Relaxed structures: Pb2SbI

In Pb2SbI, every Pb atom was replaced by Ca or Sr. Each began in the structure of Pb2SbI, and the atoms and the lattice relaxed within its symmetry.

Pb2SbI (R-3m), relaxed in PBEsol (VASP):
{"group": "R-3m", "cell": {"a": 4.581, "c": 22.925}, "sites": [["I", "3b", 0, 0, 0.5], ["Pb", "6c", 0, 0, 0.2621], ["Sb", "3a", 0, 0, 0]]}

Pb2SbI (R-3m), relaxed in LDA (ABINIT):
{"group": "R-3m", "cell": {"a": 4.536, "c": 22.597}, "sites": [["I", "3b", 0, 0, 0.5], ["Pb", "6c", 0, 0, 0.2617], ["Sb", "3a", 0, 0, 0]]}

Pb2SbI (R-3m), relaxed in revTPSS (VASP):
{"group": "R-3m", "cell": {"a": 4.608, "c": 23.199}, "sites": [["I", "3b", 0, 0, 0.5], ["Pb", "6c", 0, 0, 0.2628], ["Sb", "3a", 0, 0, 0]]}

Pb2SbI (R-3m), relaxed in SCAN+rVV10 (VASP):
{"group": "R-3m", "cell": {"a": 4.57, "c": 23.29}, "sites": [["I", "3b", 0, 0, 0.5], ["Pb", "6c", 0, 0, 0.2637], ["Sb", "3a", 0, 0, 0]]}

Pb2SbI (R-3m), relaxed in HSE06 (VASP):
{"group": "R-3m", "cell": {"a": 4.625, "c": 23.467}, "sites": [["I", "3b", 0, 0, 0.5], ["Pb", "6c", 0, 0, 0.2633], ["Sb", "3a", 0, 0, 0]]}

Ca2SbI (R-3m), relaxed in r2SCAN (VASP):
{"group": "R-3m", "cell": {"a": 4.634, "c": 22.617}, "sites": [["Ca", "6c", 0, 0, 0.2646], ["I", "3b", 0, 0, 0.5], ["Sb", "3a", 0, 0, 0]]}

Ca2SbI (R-3m), relaxed in LDA (ABINIT):
{"group": "R-3m", "cell": {"a": 4.493, "c": 21.738}, "sites": [["Ca", "6c", 0, 0, 0.2627], ["I", "3b", 0, 0, 0.5], ["Sb", "3a", 0, 0, 0]]}

Ca2SbI (R-3m), relaxed in revTPSS (VASP):
{"group": "R-3m", "cell": {"a": 4.617, "c": 22.48}, "sites": [["Ca", "6c", 0, 0, 0.2642], ["I", "3b", 0, 0, 0.5], ["Sb", "3a", 0, 0, 0]]}

Ca2SbI (R-3m), relaxed in SCAN+rVV10 (VASP):
{"group": "R-3m", "cell": {"a": 4.616, "c": 22.382}, "sites": [["Ca", "6c", 0, 0, 0.2638], ["I", "3b", 0, 0, 0.5], ["Sb", "3a", 0, 0, 0]]}

Ca2SbI (R-3m), relaxed in HSE06 (VASP):
{"group": "R-3m", "cell": {"a": 4.643, "c": 22.636}, "sites": [["Ca", "6c", 0, 0, 0.2651], ["I", "3b", 0, 0, 0.5], ["Sb", "3a", 0, 0, 0]]}

Sr2SbI (R-3m), relaxed in r2SCAN (VASP):
{"group": "R-3m", "cell": {"a": 4.862, "c": 23.641}, "sites": [["I", "3b", 0, 0, 0.5], ["Sb", "3a", 0, 0, 0], ["Sr", "6c", 0, 0, 0.2631]]}

Sr2SbI (R-3m), relaxed in LDA (ABINIT):
{"group": "R-3m", "cell": {"a": 4.725, "c": 22.672}, "sites": [["I", "3b", 0, 0, 0.5], ["Sb", "3a", 0, 0, 0], ["Sr", "6c", 0, 0, 0.2612]]}

Sr2SbI (R-3m), relaxed in revTPSS (VASP):
{"group": "R-3m", "cell": {"a": 4.853, "c": 23.557}, "sites": [["I", "3b", 0, 0, 0.5], ["Sb", "3a", 0, 0, 0], ["Sr", "6c", 0, 0, 0.2629]]}

Sr2SbI (R-3m), relaxed in SCAN+rVV10 (VASP):
{"group": "R-3m", "cell": {"a": 4.836, "c": 23.398}, "sites": [["I", "3b", 0, 0, 0.5], ["Sb", "3a", 0, 0, 0], ["Sr", "6c", 0, 0, 0.2625]]}

Ca2SbI (R-3m), held on the lattice of Pb2SbI, relaxed in r2SCAN (VASP):
{"group": "R-3m", "cell": {"a": 4.635, "c": 23.548}, "sites": [["Ca", "6c", 0, 0, 0.2659], ["I", "3b", 0, 0, 0.5], ["Sb", "3a", 0, 0, 0]]}

Ca2SbI (R-3m), held on the lattice of Pb2SbI, relaxed in PBEsol (VASP):
{"group": "R-3m", "cell": {"a": 4.581, "c": 22.925}, "sites": [["Ca", "6c", 0, 0, 0.2648], ["I", "3b", 0, 0, 0.5], ["Sb", "3a", 0, 0, 0]]}

Ca2SbI (R-3m), held on the lattice of Pb2SbI, relaxed in LDA (ABINIT):
{"group": "R-3m", "cell": {"a": 4.536, "c": 22.601}, "sites": [["Ca", "6c", 0, 0, 0.2645], ["I", "3b", 0, 0, 0.5], ["Sb", "3a", 0, 0, 0]]}

Ca2SbI (R-3m), held on the lattice of Pb2SbI, relaxed in revTPSS (VASP):
{"group": "R-3m", "cell": {"a": 4.608, "c": 23.201}, "sites": [["Ca", "6c", 0, 0, 0.2651], ["I", "3b", 0, 0, 0.5], ["Sb", "3a", 0, 0, 0]]}

Ca2SbI (R-3m), held on the lattice of Pb2SbI, relaxed in SCAN+rVV10 (VASP):
{"group": "R-3m", "cell": {"a": 4.571, "c": 23.301}, "sites": [["Ca", "6c", 0, 0, 0.2649], ["I", "3b", 0, 0, 0.5], ["Sb", "3a", 0, 0, 0]]}

Ca2SbI (R-3m), held on the lattice of Pb2SbI, relaxed in HSE06 (VASP):
{"group": "R-3m", "cell": {"a": 4.625, "c": 23.466}, "sites": [["Ca", "6c", 0, 0, 0.2661], ["I", "3b", 0, 0, 0.5], ["Sb", "3a", 0, 0, 0]]}
